Relaxed structures from a DFT study of a vacancy of As next to interstitial H in AlAs (F-43m)

They can include metastable forms and reference structures, such as a clean host or a free molecule. Learned potentials proposed many of the starting structures, and made any amorphous part.

A periodic cell (Al128As127H), relaxed in r2SCAN:
256
Lattice="-11.3574 11.3574 11.3574 11.3574 -11.3574 11.3574 11.3574 11.3574 -11.3574" pbc="T T T"
As 9.934 12.778 -9.934
Al 11.358 8.517 -8.513
As 12.775 7.096 -7.086
As 9.934 9.942 -7.102
Al 5.686 5.674 -5.655
Al 11.351 5.68 -5.655
Al 8.51 8.528 -5.677
Al 8.507 14.191 -5.695
As 4.259 7.102 -4.252
As 9.935 7.117 -4.25
As 7.08 9.954 -4.27
As 7.076 15.601 -4.28
As 18.438 4.247 -4.24
As 7.115 4.263 -4.225
As 12.757 4.25 -4.22
Al 11.358 8.556 -2.854
Al 8.504 11.369 -2.851
Al 5.625 14.187 -2.886
Al 11.327 2.844 -2.777
Al 17.006 2.838 -2.814
Al 2.856 5.674 -2.825
Al 8.52 5.701 -2.814
Al 14.188 5.69 -2.831
Al 5.672 8.535 -2.839
Al 5.8 2.833 -2.711
As 1.432 1.419 -1.401
As 18.438 1.425 -1.399
As 4.286 4.263 -1.396
As 9.951 4.314 -1.385
As 15.577 4.25 -1.4
As 7.097 7.131 -1.415
As 12.798 7.164 -1.441
As 4.241 9.954 -1.432
As 9.933 9.963 -1.426
As 7.064 12.786 -1.447
As 4.231 15.601 -1.435
As 1.425 18.462 -1.422
As 12.613 1.374 -1.256
As 7.311 1.501 -1.2
Al 0.003 0 0.009
Al 5.737 0.033 -0.001
Al 17.014 0.003 0.017
Al 2.857 2.844 0.013
Al 14.134 2.844 0.03
Al 19.866 2.844 0.013
Al 0.002 5.686 0.001
Al 5.698 5.701 0.009
Al 17.012 5.68 0.005
Al 11.386 5.758 -0.029
Al 2.834 8.528 -0.001
Al 8.517 8.548 0.006
Al 5.66 11.369 -0.007
Al 2.816 14.191 -0.004
Al 8.501 14.184 -0.01
Al 5.656 17.001 -0.005
Al 8.893 2.934 0.379
As 1.426 -1.423 1.424
As 18.443 -1.423 1.422
H 9.932 0.062 1.424
As 4.286 1.423 1.422
As 15.583 1.423 1.424
As 1.427 4.268 1.421
As 7.127 4.313 1.439
As 12.742 4.314 1.406
As 18.442 4.268 1.425
As -1.423 7.101 1.423
As 4.262 7.117 1.423
As 9.934 7.133 1.423
As 1.41 9.941 1.422
As 7.085 9.963 1.421
As -1.423 12.778 1.423
As 4.239 12.779 1.422
As 1.406 15.615 1.422
As 7.083 15.595 1.422
As 4.251 18.434 1.418
As -1.423 18.459 1.423
Al 10.977 2.935 2.465
Al 8.656 -0.2 2.701
Al 17.015 -2.833 2.845
Al 2.854 0.003 2.829
Al 14.132 0.034 2.847
Al 19.866 0 2.837
Al 0.003 2.845 2.833
Al 5.735 2.844 2.816
Al 17.012 2.844 2.833
Al 2.856 5.68 2.84
Al 14.172 5.701 2.837
Al -0.001 8.517 2.846
Al 11.351 8.548 2.84
Al 5.658 8.556 2.847
Al -2.837 11.357 2.848
Al 2.816 11.369 2.848
Al -0.013 14.202 2.849
Al -2.845 17.044 2.848
Al 2.827 17.026 2.849
Al 8.483 5.758 2.874
Al 8.503 11.371 2.854
Al 5.659 14.188 2.852
As 12.557 1.502 4.046
As 7.256 1.374 4.102
As 4.276 -1.421 4.245
As 15.577 -1.403 4.247
As 1.43 1.425 4.245
As 18.437 1.42 4.246
As 4.292 4.25 4.246
As 9.918 4.314 4.23
As 15.582 4.263 4.242
As 18.443 -4.253 4.268
As 9.974 -1.491 4.274
As -1.424 4.258 4.253
As -4.268 7.105 4.271
As 1.425 7.096 4.264
As 12.772 7.131 4.26
As 7.07 7.163 4.286
As -1.422 9.934 4.272
As 4.233 9.959 4.276
As 9.936 9.963 4.272
As -4.247 12.777 4.277
As 1.399 12.782 4.276
As 7.069 12.775 4.288
As -1.425 15.625 4.273
As 4.239 15.604 4.277
Al 5.765 -0.001 5.592
Al 11.358 0.034 5.62
Al 8.541 2.844 5.622
Al 14.068 2.833 5.557
Al 8.51 -2.875 5.686
Al 2.847 -2.833 5.676
Al 14.192 -2.842 5.681
Al 0.003 0.011 5.662
Al 17.005 0.008 5.665
Al 2.862 2.838 5.66
Al 0.003 5.669 5.673
Al 5.68 5.69 5.677
Al 11.348 5.701 5.66
Al 17.012 5.674 5.67
Al -2.845 8.524 5.699
Al 2.829 8.524 5.693
Al 8.51 8.556 5.699
Al -5.666 11.366 5.71
Al -0.017 11.361 5.7
Al 5.635 11.369 5.722
Al -2.833 14.202 5.702
Al 2.814 14.195 5.708
Al 8.505 14.188 5.698
Al 5.668 17.021 5.689
As 4.32 1.412 7.037
As 15.533 1.438 7.022
As 12.792 -7.114 7.126
As 4.258 -4.258 7.099
As 9.939 -4.281 7.106
As 1.43 -1.398 7.079
As 7.112 -1.421 7.081
As 12.758 -1.403 7.065
As -1.424 1.422 7.085
As 9.935 1.423 7.071
As 1.431 4.247 7.086
As 7.111 4.25 7.066
As 12.753 4.263 7.071
As -1.428 7.077 7.097
As 4.253 7.099 7.104
As 9.934 7.117 7.096
As 15.609 7.102 7.098
As 1.399 9.936 7.122
As -4.248 9.954 7.137
As 7.081 9.959 7.124
As -1.424 12.781 7.132
As -7.022 12.796 7.181
As 4.191 12.769 7.166
Al 11.361 -8.524 8.541
Al 8.509 -5.689 8.53
Al 5.682 -2.833 8.51
Al 11.356 -2.834 8.504
Al 2.876 0.011 8.481
Al 8.528 0.003 8.503
Al 14.176 0.008 8.493
Al 0.006 2.831 8.505
Al 5.697 2.838 8.495
Al 11.344 2.844 8.5
Al -2.851 5.644 8.502
Al 2.843 5.664 8.514
Al 8.517 5.68 8.501
Al 14.182 5.674 8.501
Al -5.682 8.516 8.522
Al 0 8.483 8.517
Al 5.664 8.524 8.528
Al 11.358 8.528 8.523
Al -8.494 11.366 8.538
Al 8.509 11.369 8.541
Al -2.848 11.391 8.582
Al 2.746 11.357 8.611
As 7.086 -4.261 9.939
As 12.779 -4.253 9.932
As 4.278 -1.398 9.927
As 9.933 -1.423 9.931
As 1.442 1.418 9.915
As 7.112 1.425 9.927
As 12.758 1.419 9.925
As -1.424 4.238 9.929
As 4.271 4.247 9.926
As 9.936 4.268 9.93
As -4.287 7.044 9.917
As 1.416 7.069 9.94
As 7.093 7.096 9.932
As -1.464 9.868 9.929
As 9.934 9.942 9.947
As 9.936 -7.1 9.95
As 4.235 9.936 9.958
As -7.066 9.954 9.956
Al 0.008 0.014 11.349
Al -2.866 8.432 11.337
Al 2.853 -2.802 11.356
Al 8.513 -2.841 11.357
Al 5.695 0.011 11.354
Al 11.348 0 11.354
Al 2.852 2.831 11.351
Al 8.524 2.845 11.354
Al -0.002 5.645 11.358
Al 5.684 5.669 11.355
Al 11.355 5.686 11.355
Al -8.505 8.524 11.358
Al 2.839 8.483 11.357
Al 8.511 8.517 11.359
Al -0.147 11.16 11.503
As -4.275 9.866 12.74
As 4.25 -4.24 12.78
As 1.426 -1.394 12.782
As 7.101 -1.416 12.78
As -1.423 1.423 12.78
As 4.272 1.422 12.781
As 1.428 4.238 12.781
As 7.104 4.258 12.781
As -1.423 7.057 12.78
As 4.26 7.077 12.785
As 1.427 9.868 12.821
Al 8.509 -5.671 14.202
Al 5.677 -2.829 14.204
Al 2.85 0.012 14.21
Al 0.01 2.827 14.213
Al 5.695 2.833 14.207
Al -2.845 5.645 14.202
Al 2.854 5.644 14.208
Al 0.019 8.432 14.223
Al -5.687 8.482 14.204
As 4.27 -1.403 15.634
As 1.447 1.428 15.65
As -1.423 4.238 15.631
As 4.28 4.243 15.638
As 1.44 7.044 15.643
As -4.263 7.068 15.62
Al 2.839 -2.823 17.042
Al 0.007 0.012 17.054
Al 2.885 2.83 17.089
Al 0.004 5.644 17.058
As 1.431 -1.403 18.473
As -1.422 1.422 18.476

A periodic cell (Al128As127H), relaxed in HSE06:
256
Lattice="-11.3649 11.3649 11.3649 11.3649 -11.3649 11.3649 11.3649 11.3649 -11.3649" pbc="T T T"
Al 8.536 11.353 -8.512
As 12.772 7.087 -7.089
As 9.941 9.918 -7.077
As 7.127 12.787 -7.094
Al 5.687 5.676 -5.671
Al 11.362 5.66 -5.656
Al 14.189 8.516 -5.675
Al 5.718 11.36 -5.665
Al 11.354 11.355 -5.666
Al 8.534 8.482 -5.641
As 4.261 7.101 -4.259
As 4.279 12.785 -4.268
As 7.1 4.245 -4.241
As 12.775 4.245 -4.225
As 9.934 7.037 -4.196
As 7.123 9.93 -4.239
As 12.772 9.93 -4.246
Al 5.645 2.845 -2.845
Al 11.369 2.813 -2.781
Al 14.216 5.677 -2.836
Al 5.687 8.512 -2.835
Al 11.362 8.497 -2.819
Al 8.533 11.359 -2.821
Al 5.691 14.211 -2.84
Al 8.522 5.591 -2.75
As 12.837 1.436 -1.387
As 4.23 4.262 -1.421
As 15.69 4.286 -1.445
As 7.1 7.082 -1.404
As 12.775 7.066 -1.404
As 4.258 9.943 -1.43
As 9.948 9.93 -1.403
As 7.105 12.786 -1.414
As 4.267 15.636 -1.426
As 9.898 4.099 -1.258
Al 17.076 0.003 0.003
Al 2.805 2.843 -0.002
Al 14.282 2.873 -0.032
Al 11.369 5.622 0.028
Al 5.645 5.686 -0.004
Al 2.83 8.533 -0.006
Al 8.525 8.505 0.014
Al 14.206 8.503 0.002
Al 5.68 11.361 -0.002
Al 11.369 11.359 0.01
Al 2.847 14.208 -0.006
Al 2.805 19.87 -0.008
Al 8.323 2.699 0.142
Al 11.458 0.385 0.384
As 12.837 -1.387 1.436
As -1.419 1.42 1.421
As 4.219 1.42 1.421
H 8.595 1.42 1.421
As 15.658 1.42 1.421
As 12.837 4.228 1.405
As 1.397 4.273 1.421
As -1.42 7.12 1.421
As 4.239 7.107 1.426
As 9.946 7.072 1.422
As 7.098 9.934 1.42
As 12.793 9.933 1.423
As 1.418 9.954 1.422
As -1.421 12.785 1.421
As 4.263 12.785 1.421
As 1.418 15.617 1.419
As -1.42 18.451 1.42
As 4.239 18.463 1.415
As 1.397 21.297 1.42
As 7.031 4.273 1.462
Al 11.458 2.456 2.457
Al 8.322 0.142 2.699
Al 5.645 -2.845 2.845
Al 11.369 -2.781 2.814
Al 2.805 -0.002 2.843
Al 17.076 2.838 2.838
Al 8.558 5.619 2.847
Al 2.805 5.701 2.849
Al 14.227 5.66 2.836
Al -0.008 8.543 2.849
Al 5.687 8.506 2.844
Al 11.368 8.502 2.831
Al -2.843 11.37 2.847
Al 2.847 11.363 2.847
Al 8.522 11.359 2.835
Al 0.004 14.196 2.847
Al 5.68 14.21 2.843
Al -2.832 17.027 2.847
Al 2.83 17.038 2.847
Al 14.282 -0.032 2.873
Al -0.015 2.855 2.855
Al 5.595 2.864 2.864
Al -2.831 5.697 2.852
Al -0.011 19.872 2.851
As 10.028 4.039 4.039
As 9.898 -1.258 4.099
As 7.1 -4.241 4.245
As 12.775 -4.225 4.245
As 12.837 1.405 4.228
As 7.119 7.066 4.246
As 12.788 7.071 4.241
As 9.942 9.928 4.246
As 4.23 -1.421 4.262
As 15.69 -1.445 4.286
As 1.397 1.421 4.273
As 7.031 1.462 4.274
As -1.414 4.293 4.293
As 4.206 4.286 4.286
As 15.658 4.26 4.26
As -4.247 7.118 4.277
As 1.403 7.127 4.28
As 4.267 9.935 4.268
As -1.422 9.96 4.278
As -4.267 12.786 4.271
As 1.428 12.783 4.273
As 7.105 12.785 4.256
As -1.417 15.609 4.276
As 4.258 15.628 4.271
As -4.242 18.445 4.276
Al 8.522 -2.75 5.591
Al 11.369 0.027 5.622
Al 8.558 2.847 5.619
Al 11.357 5.554 5.554
Al 5.687 -5.671 5.676
Al 11.362 -5.656 5.661
Al 14.216 -2.836 5.677
Al 5.645 -0.004 5.686
Al 2.805 2.849 5.701
Al 14.227 2.836 5.66
Al -2.831 2.851 5.697
Al -5.667 5.686 5.686
Al -0.011 5.734 5.734
Al 5.679 5.681 5.682
Al -2.834 8.54 5.711
Al 2.835 8.535 5.703
Al 8.531 8.495 5.666
Al 14.2 8.503 5.671
Al -5.678 11.362 5.7
Al 0.004 11.375 5.703
Al 5.691 11.36 5.681
Al 11.357 11.357 5.663
Al -2.84 14.192 5.701
Al 2.841 14.204 5.703
As 9.934 -4.196 7.037
As 9.962 7.021 7.021
As 12.772 -7.089 7.087
As 4.261 -4.26 7.101
As 7.1 -1.404 7.083
As 12.775 -1.404 7.066
As -1.42 1.421 7.12
As 4.239 1.426 7.107
As 9.946 1.422 7.072
As 7.119 4.246 7.066
As 12.788 4.241 7.071
As -4.247 4.277 7.118
As 1.403 4.28 7.128
As -7.101 7.099 7.099
As 4.264 7.107 7.107
As 7.118 9.929 7.088
As 12.768 9.926 7.079
As -4.246 9.96 7.14
As 1.423 9.965 7.135
As -1.419 12.784 7.134
As 4.279 12.786 7.109
As -1.403 7.185 7.185
Al 14.189 -5.675 8.516
Al 8.534 -5.641 8.482
Al 5.687 -2.835 8.512
Al 11.362 -2.819 8.497
Al 2.83 -0.006 8.533
Al 8.525 0.014 8.505
Al 14.206 0.002 8.503
Al -0.008 2.849 8.543
Al 5.687 2.843 8.506
Al 11.369 2.831 8.503
Al -2.834 5.711 8.54
Al 2.835 5.703 8.535
Al 8.531 5.666 8.495
Al 14.2 5.671 8.503
Al -5.686 8.524 8.525
Al 5.698 8.52 8.52
Al 11.354 8.472 8.472
Al 2.862 11.37 8.546
Al 8.534 11.354 8.509
Al 5.718 14.21 8.506
Al -2.807 11.359 8.587
Al -0.008 8.652 8.652
As 9.941 -7.077 9.918
As 7.123 -4.24 9.93
As 12.772 -4.246 9.93
As 4.258 -1.43 9.943
As 9.948 -1.403 9.93
As 7.098 1.42 9.935
As 12.793 1.423 9.933
As 9.942 4.246 9.928
As 4.267 4.268 9.935
As 7.118 7.088 9.929
As 12.768 7.078 9.926
As -7.159 9.92 9.92
As 4.293 9.946 9.946
As 9.951 9.913 9.913
As -4.334 12.744 9.933
As 7.127 12.784 9.935
As 1.418 1.422 9.954
As -1.422 4.278 9.96
As -4.246 7.14 9.96
As 1.423 7.135 9.965
As -1.337 10.167 10.167
Al -5.77 11.342 11.342
Al 8.536 -8.512 11.353
Al 5.718 -5.665 11.361
Al 11.354 -5.666 11.355
Al 8.533 -2.821 11.359
Al 5.679 -0.002 11.361
Al 11.369 0.009 11.359
Al -2.843 2.847 11.371
Al 2.847 2.847 11.363
Al 8.522 2.835 11.359
Al -5.678 5.7 11.363
Al 0.004 5.703 11.375
Al 5.691 5.681 11.36
Al 11.357 5.663 11.357
Al 2.862 8.546 11.37
Al 8.534 8.509 11.355
Al -2.807 8.587 11.359
Al 11.35 11.351 11.351
As -4.334 9.932 12.744
As 7.127 -7.094 12.787
As 4.279 -4.268 12.785
As 7.105 -1.415 12.786
As -1.421 1.42 12.786
As 4.263 1.42 12.786
As -4.267 4.271 12.786
As 1.428 4.273 12.783
As 7.105 4.255 12.785
As -1.419 7.134 12.784
As 4.279 7.109 12.786
As 7.127 9.935 12.784
Al 5.691 -2.84 14.211
Al 2.847 -0.006 14.208
Al 0.004 2.847 14.197
Al 5.679 2.843 14.21
Al -2.84 5.701 14.192
Al 2.841 5.703 14.204
Al 5.718 8.506 14.21
As 4.267 -1.427 15.636
As 1.418 1.419 15.617
As -1.417 4.276 15.609
As 4.258 4.271 15.628
Al -2.832 2.847 17.027
Al 2.83 2.847 17.038
As -4.242 4.276 18.446
As -1.42 1.42 18.451
As 4.239 1.415 18.464
Al 2.805 -0.008 19.87
Al -0.011 2.851 19.872
As 1.397 1.42 21.298

A periodic cell (Al128As127H, charge -1, net moment 1 μB), relaxed in r2SCAN:
256
Lattice="-11.3574 11.3574 11.3574 11.3574 -11.3574 11.3574 11.3574 11.3574 -11.3574" pbc="T T T"
Al 11.358 8.519 -8.509
Al 8.519 11.358 -8.514
As 12.777 7.096 -7.091
As 9.935 9.934 -7.089
Al 5.67 5.694 -5.666
Al 11.352 5.679 -5.668
Al 8.501 8.525 -5.666
Al 11.359 11.346 -5.666
Al 8.515 14.192 -5.679
As 15.614 7.096 -4.253
As 7.057 9.96 -4.28
As 9.933 12.768 -4.256
As 7.09 15.607 -4.263
As 4.26 18.449 -4.26
As 7.102 4.269 -4.244
As 12.773 4.257 -4.249
As 9.927 7.094 -4.244
As 12.771 9.915 -4.237
Al 5.602 14.186 -2.911
Al 5.715 2.837 -2.801
Al 11.367 2.828 -2.814
Al 17.034 2.844 -2.839
Al 2.847 5.698 -2.845
Al 8.537 5.659 -2.801
Al 14.194 5.678 -2.826
Al 5.671 8.524 -2.841
Al 11.359 8.481 -2.801
Al 8.498 11.349 -2.845
Al 2.838 17.043 -2.828
As 4.238 9.958 -1.451
As 7.054 12.782 -1.461
As 1.426 1.421 -1.417
As 7.157 1.432 -1.359
As 12.785 1.411 -1.395
As 9.961 4.234 -1.372
As 4.269 4.27 -1.416
As 15.613 4.258 -1.415
As 12.764 7.039 -1.359
As 7.099 7.097 -1.417
As 9.926 9.926 -1.416
As 4.254 15.611 -1.422
As 1.42 18.466 -1.407
Al 0.003 0.003 0.003
Al 5.692 0.002 0.003
Al 11.34 0.005 0.035
Al 2.848 2.845 0.001
Al 14.191 2.856 0.035
Al 5.711 5.66 0.018
Al 2.846 8.524 -0.016
Al 8.536 8.485 0.018
Al 14.194 8.504 0.003
Al 5.672 11.349 -0.016
Al 11.351 11.347 0.001
Al 0.006 11.361 -0.004
Al 2.835 14.19 -0.004
Al 8.491 14.187 -0.024
Al 0 17.04 0.008
Al 5.676 17.029 -0.004
Al 8.642 2.786 0.125
Al 11.41 5.554 0.125
As 15.71 1.427 1.333
As 1.42 -1.417 1.427
As 7.101 -1.417 1.424
As -1.419 1.422 1.422
As 4.267 1.423 1.422
As 7.14 4.236 1.441
As 1.419 4.272 1.407
As -1.415 7.101 1.418
As 4.269 7.095 1.41
As 9.96 7.056 1.441
As 15.613 7.095 1.424
As 1.425 9.935 1.417
As 7.101 9.927 1.41
As 12.772 9.929 1.422
As -1.418 12.775 1.423
As 4.26 12.771 1.417
As 9.924 12.776 1.407
As 1.421 15.614 1.423
As 7.095 15.611 1.418
As -1.418 18.457 1.43
As 10.122 1.433 1.612
As 12.763 4.074 1.612
Al 14.221 -0.025 2.584
Al 5.684 -2.837 2.84
Al 11.351 -2.838 2.843
Al 17.005 -2.81 2.833
Al 2.846 0.002 2.84
Al 8.558 -0.002 2.825
Al 0.004 2.845 2.836
Al 17.034 2.845 2.843
Al 14.198 5.638 2.825
Al 2.847 5.679 2.834
Al 0.003 8.519 2.839
Al 5.702 8.494 2.84
Al 8.517 11.349 2.834
Al -2.84 11.356 2.842
Al 2.845 11.35 2.841
Al -0.003 14.199 2.844
Al 5.676 14.192 2.839
Al 2.84 17.035 2.842
Al 5.703 2.827 2.851
Al 8.604 5.592 2.887
Al 11.369 8.492 2.851
H 13.11 1.085 3.049
Al 11.825 2.372 3.5
As 15.547 -1.351 4.208
As 7.103 -4.255 4.261
As 12.776 -4.258 4.257
As 18.433 -4.237 4.26
As 4.262 -1.419 4.263
As 9.959 -1.401 4.267
As 1.417 1.413 4.26
As 7.125 1.415 4.267
As 18.454 1.42 4.257
As 10.048 4.148 4.276
As 15.597 4.236 4.267
As -1.421 4.257 4.258
As 4.264 4.254 4.253
As 1.422 7.096 4.257
As 7.135 7.061 4.25
As 12.78 7.07 4.267
As -1.419 9.936 4.262
As 4.271 9.924 4.256
As 9.942 9.931 4.253
As -4.258 12.776 4.266
As 1.421 12.775 4.261
As 7.1 12.773 4.257
As -1.427 15.623 4.264
As 4.26 15.615 4.262
Al 11.328 0.3 5.495
Al 13.894 2.868 5.494
Al 5.681 -5.675 5.679
Al 11.361 -5.677 5.678
Al 2.842 -2.839 5.684
Al 8.539 -2.826 5.671
Al 14.155 -2.778 5.658
Al 5.694 0.005 5.673
Al 16.974 0.041 5.658
Al 2.845 2.831 5.671
Al 8.526 2.875 5.697
Al -0.001 5.677 5.677
Al 5.682 5.679 5.673
Al 11.321 5.669 5.697
Al 17.022 5.657 5.671
Al -2.844 8.515 5.679
Al 2.838 8.519 5.679
Al 8.516 8.514 5.673
Al 14.19 8.502 5.673
Al -5.68 11.354 5.684
Al -0.003 11.36 5.684
Al 5.676 11.357 5.679
Al -2.841 14.201 5.69
Al 2.836 14.199 5.684
As 12.713 -1.28 6.972
As 15.475 1.483 6.972
As 7.102 -7.094 7.098
As 12.785 -7.095 7.102
As 9.946 -4.251 7.095
As 15.593 -4.219 7.078
As 7.104 -1.422 7.098
As 4.26 1.413 7.098
As 9.899 1.447 7.14
As 1.416 4.242 7.086
As 7.079 4.269 7.111
As 12.749 4.297 7.14
As -1.425 7.094 7.098
As 4.258 7.095 7.09
As 9.927 7.116 7.111
As -4.258 9.939 7.104
As 1.419 9.939 7.101
As 7.101 9.938 7.09
As -7.077 12.782 7.121
As -1.419 12.78 7.108
As 4.257 12.777 7.101
Al 11.367 -2.764 8.447
Al 11.365 -8.516 8.518
Al 8.525 -5.671 8.516
Al 5.682 -2.838 8.516
Al 2.84 -0.007 8.52
Al 8.51 0.001 8.53
Al 14.172 0.024 8.458
Al -0.003 2.831 8.518
Al 5.674 2.836 8.522
Al 11.337 2.859 8.533
Al -2.849 5.67 8.516
Al 2.841 5.658 8.498
Al 8.511 5.685 8.521
Al -5.681 8.514 8.516
Al -0.006 8.519 8.518
Al 5.683 8.512 8.506
Al 11.359 8.522 8.522
Al -8.512 11.355 8.52
Al -2.84 11.359 8.532
Al 2.836 11.36 8.528
Al 8.538 11.355 8.498
As 9.945 -7.093 9.934
As 7.101 -4.258 9.937
As 12.771 -4.216 9.896
As 4.256 -1.427 9.941
As 9.942 -1.416 9.935
As 1.417 1.413 9.94
As 7.087 1.418 9.95
As 12.772 1.424 9.931
As -1.426 4.251 9.934
As 4.254 4.254 9.941
As -4.261 7.095 9.937
As 1.412 7.064 9.905
As 7.095 7.101 9.943
As -7.092 9.94 9.941
As -1.42 9.94 9.942
As 4.269 9.926 9.924
As 9.941 9.942 9.941
As 7.131 12.783 9.905
As 9.923 4.272 9.957
Al 11.366 -5.653 11.334
Al 2.854 8.462 11.307
Al 5.734 11.342 11.307
Al 8.523 -8.512 11.356
Al 5.675 -5.675 11.357
Al 8.524 -2.838 11.353
Al 5.672 -0.004 11.364
Al 2.835 2.835 11.361
Al 8.513 2.838 11.365
Al -0.007 5.673 11.356
Al 5.683 5.671 11.359
Al -8.515 8.524 11.364
Al -2.844 8.521 11.357
Al 8.525 8.513 11.359
As 1.412 9.843 12.691
As 7.099 -7.095 12.775
As 7.099 -1.423 12.779
As 4.255 1.418 12.784
As 1.416 4.257 12.779
As 7.096 4.256 12.787
As -7.096 7.096 12.779
As -1.424 7.096 12.775
As 4.263 7.086 12.775
As 7.109 9.933 12.775
Al 8.518 -5.677 14.194
Al 5.676 -2.845 14.197
Al 2.836 -0.008 14.198
Al -0.007 2.835 14.193
Al 5.676 2.837 14.206
Al -2.842 5.678 14.194
Al 2.838 5.677 14.201
Al 8.505 5.69 14.204
As 7.093 -4.265 15.619
As 4.258 -1.423 15.621
As 1.425 1.421 15.617
As -1.419 4.259 15.616
As 4.261 4.261 15.626
Al 0.007 -0.007 17.028
Al -2.838 2.839 17.034
Al 2.85 2.836 17.049
As -1.404 1.422 18.444
As 1.426 -1.421 18.455
